Relaxed structures from a DFT study of these cases:
- an O vacancy with 2 N in place of 2 O beside it near the interface of amorphous HfO2 on amorphous In2O3
- an O vacancy near the interface of amorphous HfO2 on amorphous In2O3

They can include metastable forms and reference structures, such as a clean host or a free molecule. Learned potentials proposed many of the starting structures, and made any amorphous part.

A periodic cell (Hf40In52N2O155, charge +4, net moment 2 μB), relaxed in r2SCAN:
249
Lattice="11 0 0 0 11 0 0 0 26.2338" pbc="T T T"
O 10.854 9.52 0.108
Hf 5.282 5.465 0.238
O 5.806 9.517 0.272
O 9.514 7.239 0.403
Hf 7.747 8.229 0.402
O 10.932 4.563 0.478
In 9.791 0.28 0.57
O 1.065 0.828 0.582
O 3.713 6.565 0.629
O 7.713 0.856 0.651
In 1.651 5.787 0.876
O 2.728 3.733 0.959
O 2.839 9.688 1.242
In 5.713 0.377 1.368
In 0.791 2.886 1.388
In 4.399 8.341 1.547
O 3.758 1.313 1.575
O 8.661 9.459 1.815
O 9.914 1.984 1.852
In 7.95 2.893 1.992
O 5.5 4.715 2.046
O 6.504 7.556 1.969
In 10.648 8.489 2.07
O 1.413 7.432 2.259
In 2.144 0.198 2.517
O 6.1 2.081 2.572
In 4.163 3.115 2.682
O 8.256 4.775 2.916
O 1.086 4.881 2.911
O 5.579 10.2 3.237
O 1.404 2.022 3.325
O 0.217 10.297 3.257
In 6.539 5.933 3.412
In 7.374 9.074 3.429
In 10.136 5.308 3.537
O 4.173 7.501 3.496
O 9.909 7.389 3.744
In 10.277 1.385 3.872
In 2.29 6.571 3.915
O 8.262 2.031 4.051
O 3.505 4.499 4.236
In 6.387 0.977 4.472
O 2.739 10.565 4.484
O 4.345 1.989 4.598
O 10.432 3.45 4.626
In 1.564 3.664 4.705
O 7.114 7.478 4.7
In 4.261 9.066 4.867
O 7.894 10.436 4.911
O 6.516 4.927 5.329
In 0.901 9.784 5.285
In 8.378 3.55 5.561
O 2.264 8.147 5.556
O 1.395 5.64 5.659
In 9.063 7.47 5.653
O 10.649 0.568 5.752
In 4.847 3.715 5.787
O 9.377 5.452 5.907
In 3.322 0.848 6.065
O 6.656 2.381 6.142
O 5.163 10.678 6.125
O 10.391 8.917 6.517
O 4.715 7.877 6.604
In 8.945 10.575 6.651
O 1.419 3.116 6.805
In 6.222 6.376 6.895
In 2.885 6.632 6.969
In 10.935 4.838 7.187
O 7.752 7.939 7.204
O 4.402 5.164 7.314
O 1.891 0.011 7.351
O 4.075 2.359 7.367
O 9.49 2.991 7.398
In 0.24 1.555 7.602
In 5.932 1.339 7.733
In 5.815 9.344 7.794
O 7.401 10.814 8.071
O 1.744 5.433 8.347
O 10.107 10.982 8.448
In 2.795 3.573 8.532
O 7.315 5.186 8.511
O 10.359 6.81 8.501
In 10.945 8.963 8.633
O 4.676 10.919 8.866
O 6.019 7.7 9.013
In 8.216 7.125 9.1
In 8.546 3.403 9.286
In 2.588 0.111 9.442
O 1.465 2 9.433
O 6.504 2.429 9.415
O 3.16 7.325 9.545
O 10.484 4.18 9.612
In 5.817 4.546 9.906
O 9.297 8.839 9.917
In 0.564 5.918 10.008
O 1.365 9.523 10.042
In 8.622 10.826 10.051
O 3.897 3.882 10.26
N 3.556 8.161 10.367
O 9.252 1.777 10.633
In 5.546 0.893 10.661
O 6.729 10.146 10.822
In 5.777 8.128 11.016
In 0.312 2.803 11.098
O 7.659 7.15 11.149
O 3.579 0.704 11.243
O 7.564 4.175 11.173
O 5.336 6.009 11.381
O 1.48 4.809 11.552
O 0.233 7.235 11.624
In 1.926 8.444 11.946
In 3.482 5.297 12.013
In 9.309 8.088 11.996
O 6.539 1.387 12.414
In 8.266 2.609 12.437
O 8.976 10.114 12.357
O 10.161 3.609 12.718
In 7.223 5.63 12.694
O 1.199 1.88 12.836
In 3.26 2.046 12.76
O 5.566 8.918 12.959
In 10.907 5.494 13.129
In 6.973 10.472 13.098
O 4.272 3.764 13.188
O 3.112 7.107 13.228
O 1.208 9.797 13.243
O 9.036 6.458 13.258
In 10.347 10.636 13.846
O 9.388 1.531 13.995
O 5.705 5.958 14.146
O 7.264 3.587 14.152
O 3.926 1.015 14.42
O 1.303 4.335 14.398
Hf 0.247 2.639 14.612
Hf 4.846 7.861 14.566
O 0.379 6.72 14.697
In 2.429 10.529 14.749
Hf 5.328 4.092 14.934
O 9.377 9.195 15.025
O 7.112 0.239 15.084
O 0.652 0.471 15.266
Hf 8.099 2.217 15.601
Hf 2.088 5.894 15.578
O 6.532 8.215 15.582
O 9.735 3.543 15.669
N 4.011 9.563 15.677
O 3.517 4.108 15.893
Hf 5.087 0.501 16.071
O 8.928 6.151 16.085
O 3.807 6.919 16.1
Hf 10.355 7.741 16.134
O 6 2.462 16.195
O 1.407 7.815 16.493
O 9.289 0.822 16.583
O 1.049 2.425 16.555
Hf 8.274 10.103 16.62
O 6.007 5.119 16.653
Hf 7.152 6.871 16.877
O 1.586 5.129 17.309
Hf 3.059 8.514 17.259
Hf 0.325 0.594 17.441
O 3.763 1.166 17.37
Hf 9.414 4.667 17.369
O 8.588 8.225 17.393
O 10.485 9.669 17.366
O 6.304 10.446 17.372
O 8.11 3.078 17.521
Hf 2.616 3.267 17.506
O 1.956 10.257 17.787
Hf 6.372 3.869 18.116
O 10.603 6.803 18.097
O 4.456 3.325 18.529
O 7.779 5.425 18.467
O 6.362 7.626 18.621
O 10.664 4.232 18.815
O 1.653 1.626 18.922
O 4.152 9.261 18.876
O 8.299 10.224 18.876
O 10.213 1.399 19.029
O 2.655 7.092 19.108
Hf 9.948 8.627 19.111
Hf 3.176 0.248 19.178
Hf 6.285 9.62 19.214
Hf 0.99 5.891 19.29
O 2.197 4.038 19.524
O 5.172 0.247 19.778
Hf 0.329 2.842 20.062
O 5.981 4.561 20.134
O 8.709 7.497 20.105
Hf 6.951 6.515 20.318
Hf 8.904 0.584 20.362
Hf 4.046 3.619 20.482
O 10.463 10.091 20.455
O 7.224 1.897 20.584
O 0.269 7.624 20.553
Hf 3.473 8.164 20.559
O 2.373 10.014 20.743
O 3.52 1.692 20.908
O 5.305 7.614 20.928
O 0.284 5.067 21.137
O 7.036 10.196 21.11
O 8.446 5.188 21.217
O 9.65 2.467 21.259
Hf 5.701 0.842 21.617
Hf 7.426 3.587 21.77
O 3.23 4.817 21.859
Hf 9.761 6.623 21.874
Hf 0.748 9.326 21.944
O 1.155 2.614 21.967
O 5.371 2.875 22.186
O 7.673 7.537 22.187
O 2.457 7.869 22.245
O 9.082 0.208 22.363
Hf 2.577 1.17 22.745
O 9.906 8.576 22.749
O 4.248 10.907 22.703
O 0.758 0.29 22.833
O 6.309 5.095 22.818
Hf 1.231 4.543 22.93
Hf 7.946 9.567 22.914
Hf 10.222 1.764 23.115
O 0.344 6.42 23.359
O 6.736 0.305 23.543
O 8.149 2.86 23.457
Hf 4.395 4.48 23.522
O 6.101 8.802 23.737
O 3.013 2.825 23.795
Hf 6.681 6.817 23.779
O 10.765 3.596 23.963
O 8.912 6.255 24.024
O 1.066 9.025 24.038
O 4.674 6.421 24.237
Hf 2.586 7.307 24.197
O 2.517 5.254 24.333
Hf 4.984 10.274 24.55
O 2.893 0.438 24.786
Hf 10.392 7.853 24.8
O 9.412 1.123 24.905
O 8.468 8.968 24.875
Hf 7.428 1.749 25.044
O 3.512 8.923 25.016
In 9.424 4.631 25.288
O 4.989 3.847 25.384
O 5.413 1.121 25.543
O 1.214 7.294 25.722
In 3.526 2.233 25.838
O 6.851 6.532 25.804
Hf 1.81 10.019 25.763
O 7.871 3.505 26.138

A periodic cell (Hf40In52N2O155, charge -1, net moment 1 μB), relaxed in r2SCAN:
249
Lattice="11 0 0 0 11 0 0 0 26.2338" pbc="T T T"
O 10.9 9.496 0.014
Hf 7.734 8.141 0.205
Hf 5.584 5.492 0.323
O 9.539 7.164 0.274
O 5.849 9.477 0.263
O 0.003 4.575 0.392
O 3.899 6.462 0.528
In 9.855 0.241 0.628
O 1.074 0.843 0.573
In 1.817 5.704 0.554
O 7.745 0.872 0.742
O 2.726 3.688 0.998
O 2.8 9.677 1.118
In 5.737 0.354 1.389
In 0.766 2.926 1.426
In 4.333 8.3 1.42
O 3.784 1.279 1.597
O 6.503 7.197 1.643
O 8.666 9.343 1.673
O 9.905 1.996 1.891
In 10.717 8.326 1.902
In 7.928 2.874 2.041
O 5.576 4.617 2.105
O 1.502 7.242 2.073
In 2.12 0.156 2.448
O 6.097 2.029 2.637
In 4.181 3.08 2.7
O 0.997 4.757 2.901
O 8.252 4.734 3.025
O 0.194 10.19 3.069
O 5.621 10.172 3.224
O 1.369 1.959 3.296
In 7.482 9.179 3.335
O 4.243 7.51 3.4
In 6.498 5.938 3.455
In 10.144 5.346 3.639
In 2.346 6.444 3.788
O 10.017 7.467 3.755
In 10.277 1.429 3.912
O 8.233 1.994 4.093
O 3.483 4.519 4.177
O 7.151 7.577 4.507
O 2.667 10.566 4.499
In 6.325 0.952 4.574
O 4.339 2.005 4.65
In 1.549 3.619 4.673
O 10.405 3.417 4.751
In 4.216 9.054 4.855
O 7.873 10.427 4.949
In 0.775 9.602 5.051
O 2.217 8.051 5.277
O 6.406 5.005 5.419
In 8.292 3.571 5.527
O 1.233 5.598 5.571
O 10.684 0.47 5.692
O 9.217 5.491 5.693
In 8.939 7.522 5.671
In 4.783 3.719 5.82
In 3.181 0.881 6.136
O 6.676 2.375 6.236
O 5.074 10.691 6.169
O 1.808 2.566 6.44
O 10.345 8.9 6.481
O 4.591 7.919 6.643
In 8.955 10.552 6.681
In 2.59 6.741 6.994
In 10.726 4.965 7.073
O 4.149 5.207 7.219
In 5.992 6.342 7.156
O 7.553 7.891 7.197
O 9.597 3.114 7.418
In 0.302 1.586 7.528
O 4.187 2.352 7.471
O 1.865 10.907 7.585
In 5.968 1.367 7.901
In 5.68 9.333 7.896
O 7.367 10.762 8.107
O 1.549 5.058 8.15
O 10.064 6.527 8.325
O 10.085 0.109 8.393
In 2.942 3.628 8.549
O 7.244 5.16 8.607
O 1.703 7.724 8.592
In 0.311 9.252 8.598
O 4.676 10.95 9.035
In 8.218 7.176 9.114
O 5.905 7.651 9.13
O 1.476 2.184 9.334
In 8.646 3.5 9.335
In 2.619 0.352 9.597
O 6.566 2.4 9.622
O 9.483 8.873 9.707
In 0.694 6.103 9.751
O 10.422 4.372 9.919
In 8.594 10.819 10.023
O 3.993 4.309 10.167
In 5.993 4.508 10.215
O 1.224 10.053 10.4
O 9.285 1.821 10.605
In 5.54 0.846 10.91
O 6.633 10.027 10.923
In 0.325 2.905 11.061
O 7.825 7.316 11.224
In 5.657 8.051 11.213
O 3.56 1.22 11.298
O 7.807 4.275 11.289
N 3.507 7.601 11.415
O 1.616 4.766 11.506
O 0.415 7.227 11.451
O 5.7 5.918 11.776
In 9.589 8.248 11.838
In 3.603 5.468 12.008
In 1.908 8.846 11.989
O 9.002 10.318 12.089
In 8.289 2.61 12.427
O 6.707 1.251 12.536
O 0.926 1.612 12.678
In 7.596 5.811 12.817
O 10.224 3.676 12.852
In 0.172 5.534 12.918
In 3.008 2.295 13.042
O 4.469 3.73 13.102
O 5.615 8.83 13.292
O 10.966 8.956 13.34
In 7.163 10.298 13.254
In 10.532 10.989 13.316
O 9.417 6.705 13.406
O 9.258 1.557 13.998
O 7.259 3.657 14.169
O 1.636 3.883 14.188
O 3.902 6.075 14.176
In 2.398 10.279 14.407
O 3.703 1.061 14.531
Hf 0.149 2.619 14.583
O 6.531 6.212 14.618
O 0.736 6.388 14.739
O 8.64 9.212 14.735
Hf 5.368 4.333 14.828
Hf 4.757 7.962 14.936
O 0.592 0.534 15.082
Hf 10.428 8.025 15.137
O 6.891 0.354 15.161
Hf 2.394 5.49 15.522
Hf 7.94 2.218 15.586
O 9.713 3.607 15.632
O 1.211 8.809 15.605
O 3.603 3.864 15.936
N 3.863 9.648 15.873
O 6.285 8.426 16.05
Hf 4.869 0.505 16.122
O 5.937 2.654 16.209
O 9.262 6.455 16.267
O 3.38 7.06 16.422
O 9.15 0.836 16.548
Hf 7.263 6.796 16.548
Hf 8.092 10.07 16.511
O 0.911 2.436 16.588
O 5.766 5.346 16.752
O 10.09 9.409 16.892
Hf 2.379 8.625 17.205
Hf 0.113 0.717 17.325
Hf 9.461 4.669 17.291
O 1.715 5.007 17.368
O 8.085 3.188 17.473
O 6.246 10.697 17.487
O 3.664 1.117 17.596
Hf 2.596 3.085 17.64
O 7.967 8.332 17.826
O 1.469 10.369 17.949
Hf 6.28 3.938 17.999
O 0.705 7.474 18.08
O 7.728 5.562 18.279
O 4.438 3.389 18.546
O 10.641 4.43 18.819
Hf 10.025 8.589 18.804
O 8.489 10.408 18.803
O 1.546 1.662 18.941
O 10.135 1.528 19.013
O 3.229 9.014 19.122
Hf 6.604 9.663 19.123
Hf 2.944 0.126 19.349
Hf 1.254 5.839 19.316
O 5.886 7.805 19.338
O 2.165 3.876 19.625
O 3.202 6.203 19.615
O 9.12 7.172 19.917
O 4.982 10.679 19.932
Hf 0.286 2.905 20.112
O 6.16 4.454 20.087
Hf 7.192 6.391 20.213
O 10.507 9.888 20.269
Hf 8.989 0.579 20.405
Hf 4.113 3.667 20.508
Hf 4.056 7.671 20.464
O 7.233 1.782 20.592
O 0.549 7.432 20.615
O 3.708 1.69 20.777
O 7.213 10.223 21.063
O 0.33 4.912 21.184
O 1.964 10.734 21.204
O 9.624 2.466 21.326
O 8.463 5.118 21.304
Hf 5.648 0.764 21.523
O 5.516 6.663 21.5
Hf 0.88 9.089 21.721
Hf 7.471 3.473 21.822
Hf 9.95 6.514 21.818
O 1.128 2.456 21.99
O 3.226 4.696 21.992
O 7.835 7.582 21.993
O 2.831 8.059 22.026
O 5.401 2.84 22.156
O 9.352 0.11 22.376
O 10.046 8.508 22.639
O 4.291 10.923 22.739
Hf 2.504 1.051 22.814
Hf 8.081 9.545 22.872
Hf 1.35 4.438 23.004
O 6.491 4.773 23.202
O 0.697 6.463 23.192
Hf 10.265 1.77 23.27
Hf 6.507 6.796 23.364
O 6.819 0.307 23.53
O 8.242 2.764 23.507
Hf 4.473 4.378 23.612
O 6.193 8.823 23.649
O 0.846 0.584 23.817
O 3.027 2.803 23.823
O 1.191 9.03 23.811
O 9.258 6.268 23.9
O 10.786 3.641 23.992
O 4.588 6.421 23.966
Hf 2.656 7.301 23.987
O 2.519 5.221 24.508
Hf 5.059 10.298 24.538
Hf 10.499 7.862 24.678
O 8.614 9.009 24.799
O 3.164 0.416 24.876
O 3.554 8.902 24.911
O 9.394 1.116 25.019
Hf 7.463 1.75 25.092
In 9.421 4.715 25.302
O 6.913 6.553 25.417
O 4.993 3.884 25.519
O 5.506 1.131 25.584
O 1.307 7.377 25.597
Hf 1.809 10.072 25.552
In 3.554 2.239 25.879
O 7.857 3.586 26.179

A periodic cell (Hf40In52N2O155), relaxed in r2SCAN:
249
Lattice="11 0 0 0 11 0 0 0 26.2338" pbc="T T T"
O 10.89 9.514 0.015
Hf 7.716 8.16 0.221
O 9.517 7.19 0.288
O 5.817 9.485 0.274
O 10.985 4.592 0.419
Hf 5.608 5.498 0.35
O 3.908 6.463 0.51
In 9.825 0.253 0.627
O 1.058 0.861 0.56
In 1.807 5.72 0.582
O 7.72 0.894 0.742
O 2.711 3.713 0.998
O 2.785 9.706 1.1
In 5.712 0.368 1.397
In 0.756 2.934 1.423
In 4.289 8.304 1.409
O 3.763 1.304 1.595
O 6.521 7.187 1.645
O 8.667 9.386 1.657
O 9.896 2.008 1.879
In 10.722 8.354 1.915
In 7.92 2.889 2.056
O 5.563 4.631 2.127
O 1.522 7.285 2.08
In 2.111 0.173 2.441
O 6.085 2.047 2.63
In 4.164 3.101 2.702
O 1.001 4.799 2.905
O 8.218 4.725 3.1
O 0.202 10.203 3.089
O 5.635 10.181 3.213
O 1.366 1.981 3.293
In 7.498 9.191 3.323
O 4.249 7.51 3.387
In 6.455 5.969 3.478
In 10.133 5.358 3.627
O 9.964 7.468 3.717
In 2.34 6.469 3.811
In 10.279 1.43 3.898
O 8.243 1.983 4.072
O 3.475 4.543 4.186
O 2.711 10.562 4.448
In 6.34 0.953 4.54
O 7.118 7.614 4.513
O 4.336 2.031 4.623
O 10.398 3.433 4.727
In 1.539 3.645 4.674
In 4.248 9.053 4.846
O 7.914 10.428 4.929
In 0.832 9.653 5.086
O 2.234 8.066 5.312
O 6.385 5.037 5.426
In 8.29 3.602 5.479
O 1.232 5.619 5.592
In 8.922 7.537 5.641
O 10.704 0.486 5.681
O 9.228 5.512 5.712
In 4.779 3.73 5.814
In 3.203 0.909 6.065
O 5.128 10.713 6.111
O 6.673 2.413 6.168
O 1.819 2.598 6.439
O 10.364 8.882 6.466
O 4.612 7.912 6.625
In 8.991 10.569 6.658
In 2.588 6.731 7.029
In 10.728 4.956 7.086
O 4.137 5.192 7.248
In 5.979 6.323 7.169
O 7.558 7.875 7.2
O 9.609 3.093 7.404
O 1.905 10.898 7.433
In 0.33 1.581 7.526
O 4.204 2.332 7.455
In 6.003 1.322 7.78
In 5.765 9.302 7.839
O 7.422 10.752 8.07
O 1.538 5.04 8.175
O 10.142 0.068 8.372
O 10.098 6.507 8.378
In 2.948 3.616 8.529
In 0.28 9.14 8.532
O 7.233 5.134 8.584
O 1.747 7.666 8.696
O 4.751 10.897 8.926
In 8.214 7.118 9.086
O 5.862 7.645 9.126
O 1.523 2.144 9.335
In 8.662 3.418 9.329
In 2.699 0.322 9.421
O 6.602 2.375 9.501
O 9.501 8.825 9.714
In 0.672 6.011 9.829
O 10.45 4.267 9.927
In 8.72 10.769 10.036
O 3.958 4.209 10.22
In 5.969 4.44 10.166
O 1.304 10.033 10.173
O 9.325 1.735 10.626
In 5.659 0.821 10.738
O 6.779 10.049 10.873
In 0.397 2.874 11.121
O 7.788 7.227 11.142
O 3.674 0.975 11.196
O 7.794 4.165 11.234
In 5.68 8.001 11.212
O 0.414 7.271 11.498
In 2.036 8.671 11.519
O 1.604 4.862 11.573
O 5.7 5.834 11.725
In 9.54 8.108 11.816
In 3.612 5.524 12.059
N 3.732 7.735 12.143
O 9.114 10.101 12.243
In 8.381 2.57 12.44
O 6.683 1.323 12.462
In 7.591 5.692 12.744
O 1.192 1.794 12.769
In 3.229 2.152 12.828
O 10.246 3.62 12.871
O 4.462 3.713 13.089
In 0.194 5.524 13.114
O 1.118 9.684 13.104
In 7.172 10.411 13.112
O 9.39 6.581 13.261
O 6.071 8.706 13.277
In 10.384 10.58 13.826
O 9.341 1.429 13.981
O 7.287 3.586 14.166
O 4.016 5.948 14.29
O 3.78 0.988 14.435
O 1.446 4.141 14.367
Hf 0.245 2.559 14.57
O 6.546 6.143 14.572
In 2.367 10.368 14.556
Hf 4.963 7.838 14.7
Hf 5.375 4.261 14.825
O 0.779 6.59 14.885
O 9.312 9.15 14.985
O 7.052 0.206 15.106
O 0.654 0.506 15.226
Hf 8.011 2.109 15.563
O 9.708 3.384 15.649
Hf 2.431 5.552 15.581
N 4.07 9.611 15.618
O 3.6 3.831 15.948
O 1.34 8.865 15.897
Hf 10.589 7.836 16.016
O 6.448 8.324 16.019
Hf 4.989 0.578 16.06
O 5.94 2.508 16.148
O 9.253 6.038 16.069
Hf 7.353 6.648 16.483
O 3.516 7.087 16.477
O 9.187 0.771 16.599
O 0.959 2.424 16.614
Hf 8.21 9.99 16.63
O 5.824 5.213 16.734
Hf 2.905 8.829 17.114
Hf 9.451 4.466 17.293
O 10.33 9.718 17.308
Hf 0.226 0.615 17.445
O 1.752 5.015 17.395
O 8.614 8.063 17.398
O 6.263 10.623 17.413
O 3.658 1.034 17.472
O 8.034 3.043 17.497
Hf 2.599 3.098 17.601
O 0.235 7.191 17.93
Hf 6.289 3.861 18.049
O 1.675 10.263 18.167
O 7.763 5.479 18.294
O 4.452 3.251 18.586
O 10.653 4.33 18.821
O 8.289 10.166 18.892
O 10.143 1.444 19.049
O 1.577 1.661 18.959
Hf 10.056 8.579 19.012
O 3.835 9.19 19.07
Hf 6.29 9.793 19.202
Hf 1.166 5.819 19.271
O 6.069 7.81 19.259
Hf 3.002 0.236 19.42
O 3.074 6.383 19.491
O 2.169 3.911 19.631
O 5.047 0.192 19.883
O 9.034 7.198 20.004
Hf 0.282 2.877 20.131
O 6.134 4.452 20.094
Hf 7.181 6.372 20.21
Hf 8.93 0.553 20.418
O 10.455 9.996 20.408
Hf 4.076 3.664 20.527
O 0.493 7.575 20.47
Hf 4.058 7.663 20.465
O 7.241 1.823 20.644
O 3.559 1.788 20.967
O 7.056 10.237 21.134
O 0.309 4.965 21.152
O 1.995 10.714 21.201
O 9.614 2.462 21.323
O 8.476 5.127 21.337
O 5.49 6.69 21.449
Hf 5.672 0.867 21.675
Hf 0.866 9.133 21.761
Hf 7.478 3.508 21.855
Hf 9.914 6.54 21.857
O 1.093 2.493 22.015
O 3.22 4.762 21.972
O 2.806 8.085 21.967
O 7.8 7.588 22.063
O 5.402 2.887 22.21
O 9.232 0.166 22.403
O 10.016 8.538 22.661
O 4.268 10.906 22.738
Hf 2.497 1.084 22.82
Hf 8.033 9.557 22.898
Hf 1.334 4.471 22.981
O 0.726 6.529 23.1
O 6.463 4.832 23.194
Hf 10.239 1.798 23.273
Hf 6.443 6.84 23.384
O 8.231 2.819 23.543
O 6.776 0.363 23.576
Hf 4.442 4.42 23.62
O 6.154 8.866 23.674
O 0.801 0.575 23.771
O 3.011 2.84 23.82
O 1.178 9.045 23.827
O 9.312 6.28 23.926
O 4.527 6.473 23.912
O 10.775 3.679 23.985
Hf 2.609 7.322 23.978
O 2.489 5.245 24.492
Hf 5.017 10.317 24.57
Hf 10.47 7.901 24.704
O 8.587 9.043 24.817
O 3.134 0.461 24.863
O 3.514 8.926 24.914
O 9.374 1.165 25.035
Hf 7.436 1.792 25.123
In 9.417 4.723 25.321
O 6.891 6.585 25.403
O 4.987 3.92 25.514
O 5.473 1.161 25.605
O 1.264 7.348 25.588
Hf 1.786 10.118 25.554
In 3.546 2.275 25.883
O 7.82 3.64 26.21

A periodic cell (Hf40In52N2O155), relaxed in r2SCAN:
249
Lattice="11 0 0 0 11 0 0 0 26.2338" pbc="T T T"
O 10.891 9.495 0.01
Hf 7.722 8.139 0.218
Hf 5.535 5.51 0.316
O 9.529 7.173 0.294
O 5.839 9.48 0.26
O 10.975 4.575 0.386
O 3.855 6.481 0.545
O 1.061 0.851 0.563
In 1.78 5.705 0.607
In 9.841 0.233 0.651
O 7.732 0.866 0.753
O 2.707 3.69 0.998
O 2.788 9.691 1.116
In 5.722 0.36 1.389
In 0.744 2.92 1.401
In 4.318 8.316 1.435
O 3.773 1.288 1.594
O 6.465 7.22 1.65
O 8.65 9.352 1.676
O 9.885 2.004 1.896
In 10.699 8.342 1.905
In 7.909 2.885 2.038
O 5.559 4.634 2.097
O 1.487 7.274 2.093
In 2.106 0.17 2.444
O 6.083 2.038 2.64
In 4.171 3.094 2.689
O 0.968 4.78 2.878
O 8.219 4.742 3.044
O 0.172 10.214 3.048
O 5.596 10.184 3.224
O 1.346 1.977 3.284
In 7.462 9.198 3.338
O 4.231 7.525 3.421
In 6.458 5.966 3.457
In 10.117 5.382 3.617
In 2.335 6.474 3.799
O 10.009 7.504 3.774
In 10.265 1.475 3.922
O 8.221 2.02 4.102
O 3.47 4.541 4.162
O 7.132 7.599 4.513
O 2.639 10.582 4.497
In 6.3 0.97 4.575
O 4.311 2.026 4.647
In 1.547 3.637 4.64
O 10.401 3.466 4.788
In 4.195 9.076 4.869
O 7.848 10.451 4.948
In 0.739 9.609 5.018
O 2.193 8.082 5.298
O 6.36 5.038 5.424
In 8.235 3.618 5.497
O 1.235 5.624 5.545
O 10.679 0.495 5.687
O 9.166 5.524 5.655
In 8.905 7.553 5.693
In 4.744 3.741 5.82
In 3.155 0.9 6.129
O 6.638 2.412 6.226
O 5.044 10.712 6.171
O 1.789 2.576 6.41
O 10.321 8.934 6.484
O 4.563 7.943 6.667
In 8.947 10.609 6.664
In 10.706 4.947 6.963
In 2.566 6.766 7
O 4.114 5.229 7.228
In 5.955 6.365 7.169
O 7.501 7.918 7.219
O 9.572 3.141 7.435
In 0.29 1.637 7.527
O 4.152 2.38 7.487
O 1.844 10.93 7.607
In 5.953 1.418 7.906
In 5.673 9.373 7.902
O 1.498 5.042 8.106
O 7.36 10.817 8.079
O 9.997 6.474 8.257
O 10.082 0.16 8.388
In 0.335 9.32 8.547
In 2.944 3.684 8.58
O 7.211 5.212 8.629
O 1.676 7.726 8.628
O 4.676 0 9.039
In 8.203 7.213 9.112
O 5.841 7.733 9.193
In 8.633 3.55 9.349
O 1.47 2.225 9.351
In 2.635 0.411 9.591
O 6.548 2.465 9.627
In 0.595 6.077 9.663
O 9.522 8.896 9.664
O 10.388 4.394 10.025
In 8.597 10.859 9.986
O 3.964 4.438 10.18
In 5.97 4.558 10.24
O 1.274 10.06 10.386
O 9.274 1.865 10.625
In 5.551 0.904 10.916
O 6.673 10.115 10.875
In 0.322 2.9 11.095
O 7.884 7.381 11.208
O 3.56 1.223 11.324
O 7.789 4.339 11.329
In 5.621 8.153 11.261
O 0.385 7.172 11.382
O 1.66 4.769 11.561
O 5.691 6.017 11.74
In 1.905 8.64 11.742
In 9.662 8.315 11.801
O 9.072 10.332 12.033
In 3.622 5.56 12.095
N 3.66 7.803 12.316
O 6.725 1.3 12.538
In 8.291 2.674 12.461
O 0.93 1.601 12.724
In 7.622 5.943 12.762
O 10.235 3.707 12.9
In 0.207 5.544 12.92
In 3.011 2.347 13.043
O 4.529 3.72 13.059
O 0.337 9.092 13.229
In 7.271 10.388 13.223
O 5.96 8.818 13.287
In 10.51 10.995 13.337
O 9.503 6.848 13.409
O 9.274 1.573 14.012
O 7.27 3.567 14.226
O 1.663 3.864 14.215
O 4.03 5.928 14.297
O 3.65 1.082 14.547
Hf 0.143 2.648 14.61
O 6.633 6.115 14.581
O 8.878 9.366 14.645
O 0.787 6.369 14.746
Hf 4.741 7.974 14.699
Hf 5.397 4.287 14.824
In 2.266 10.48 14.895
O 0.511 0.539 15.136
Hf 10.461 7.999 15.132
O 6.947 0.351 15.161
Hf 7.967 2.203 15.631
Hf 2.444 5.453 15.559
O 1.24 8.764 15.634
O 9.727 3.622 15.676
N 3.946 9.634 15.732
O 6.327 8.399 15.881
O 3.616 3.794 15.962
Hf 4.955 0.533 16.116
O 5.949 2.58 16.259
O 9.266 6.495 16.264
O 3.401 7.072 16.394
Hf 7.219 6.783 16.505
Hf 8.127 10.033 16.483
O 9.171 0.802 16.591
O 0.923 2.417 16.614
O 5.769 5.305 16.733
O 10.089 9.31 16.899
Hf 9.443 4.702 17.321
Hf 2.353 8.485 17.302
Hf 0.114 0.742 17.41
O 1.761 4.991 17.402
O 8.096 3.189 17.505
O 6.255 10.643 17.456
O 3.7 1.086 17.587
Hf 2.619 3.059 17.655
O 7.908 8.323 17.8
O 1.565 10.388 17.806
Hf 6.285 3.926 18.017
O 0.727 7.45 18.104
O 7.709 5.566 18.282
O 4.448 3.363 18.569
O 10.647 4.421 18.819
Hf 9.987 8.566 18.819
O 8.515 10.363 18.803
O 10.116 1.536 19.046
O 1.536 1.618 18.962
O 3.211 8.991 19.144
Hf 6.614 9.631 19.11
Hf 2.965 0.1 19.34
Hf 1.265 5.793 19.363
O 5.876 7.79 19.365
O 2.171 3.842 19.648
O 3.205 6.205 19.614
O 9.1 7.153 19.919
O 4.992 10.655 19.915
Hf 0.282 2.891 20.142
O 6.162 4.436 20.101
Hf 7.178 6.366 20.231
O 10.543 9.873 20.239
Hf 8.972 0.563 20.423
Hf 4.125 3.631 20.532
Hf 4.063 7.647 20.506
O 7.233 1.762 20.592
O 0.54 7.397 20.628
O 3.713 1.655 20.776
O 7.222 10.202 21.051
O 0.333 4.88 21.192
O 1.976 10.7 21.202
O 9.616 2.447 21.349
O 8.465 5.094 21.309
Hf 5.65 0.733 21.527
O 5.507 6.635 21.527
Hf 0.884 9.062 21.73
Hf 7.477 3.449 21.836
Hf 9.941 6.494 21.837
O 1.127 2.425 21.996
O 3.23 4.681 21.994
O 7.829 7.557 21.999
O 2.819 8.024 22.049
O 5.403 2.81 22.161
O 9.356 0.08 22.372
O 10.041 8.489 22.638
O 4.289 10.891 22.732
Hf 2.507 1.024 22.812
Hf 8.071 9.523 22.878
Hf 1.354 4.412 23.024
O 6.49 4.749 23.208
O 0.674 6.428 23.21
Hf 10.263 1.738 23.287
Hf 6.524 6.771 23.393
O 6.815 0.285 23.516
O 8.246 2.748 23.522
Hf 4.47 4.366 23.623
O 6.184 8.799 23.647
O 0.848 0.548 23.819
O 3.018 2.789 23.818
O 1.181 8.999 23.822
O 9.227 6.253 23.905
O 10.788 3.607 24
O 4.603 6.399 24.014
Hf 2.649 7.278 24.021
O 2.524 5.202 24.508
Hf 5.053 10.278 24.543
Hf 10.487 7.846 24.692
O 8.599 8.986 24.799
O 3.164 0.408 24.868
O 3.542 8.892 24.92
O 9.385 1.078 25.023
Hf 7.457 1.73 25.101
In 9.402 4.682 25.285
O 6.915 6.535 25.442
O 4.979 3.875 25.532
Hf 1.795 10.075 25.546
O 5.5 1.12 25.575
O 1.287 7.348 25.611
In 3.54 2.234 25.878
O 7.856 3.556 26.176
